Relaxed crystal structures

Rh3VO6 (R3), relaxed in r2SCAN+U:
{"group": "R3", "cell": {"a": 5.12, "c": 13.835}, "sites": [["V", "3a", 0, 0, 0.348], ["Rh", "3a", 0, 0, 0.154], ["Rh", "3a", 0, 0, 0.6495], ["Rh", "3a", 0, 0, 0.8458], ["O", "9b", 0.3073, 0.0074, 0.2507], ["O", "9b", 0.696, 0.006, 0.7491]]}

OsVO4 (Cmmm), relaxed in r2SCAN+U:
{"group": "Cmmm", "cell": {"a": 6.545, "b": 6.416, "c": 2.98}, "sites": [["V", "2a", 0, 0, 0], ["Os", "2c", 0.5, 0, 0.5], ["O", "4g", 0.2974, 0, 0], ["O", "4j", 0, 0.1967, 0.5]]}

PtVO4 (P-421m), relaxed in r2SCAN+U:
{"group": "P-42_1m", "cell": {"a": 4.501, "c": 6.129}, "sites": [["Pt", "2c", 0, 0.5, 0.1277], ["V", "2c", 0, 0.5, 0.625], ["O", "4e", 0.1896, 0.6896, 0.8666], ["O", "4e", 0.1977, 0.6977, 0.3833]]}

PtVO4 (C2/m), relaxed in r2SCAN+U:
{"group": "C2/m", "cell": {"a": 9.249, "b": 5.571, "c": 6.151, "beta": 94.99}, "sites": [["Pt", "2a", 0, 0, 0], ["Pt", "2c", 0, 0, 0.5], ["V", "4i", 0.3579, 0, 0.2574], ["O", "4i", 0.2133, 0, 0.0664], ["O", "4i", 0.3071, 0, 0.4961], ["O", "8j", 0.4712, 0.2707, 0.2449]]}

PtVO4 (Pc), relaxed in r2SCAN+U:
{"group": "Pc", "cell": {"a": 4.377, "b": 5.535, "c": 5.068, "beta": 90.6}, "sites": [["Pt", "2a", 0, 0.1466, 0], ["V", "2a", 0.4987, 0.3605, 0.489], ["O", "2a", 0.2387, 0.1204, 0.3388], ["O", "2a", 0.2696, 0.3921, 0.8207], ["O", "2a", 0.7275, 0.39, 0.1738], ["O", "2a", 0.76, 0.1206, 0.6624]]}
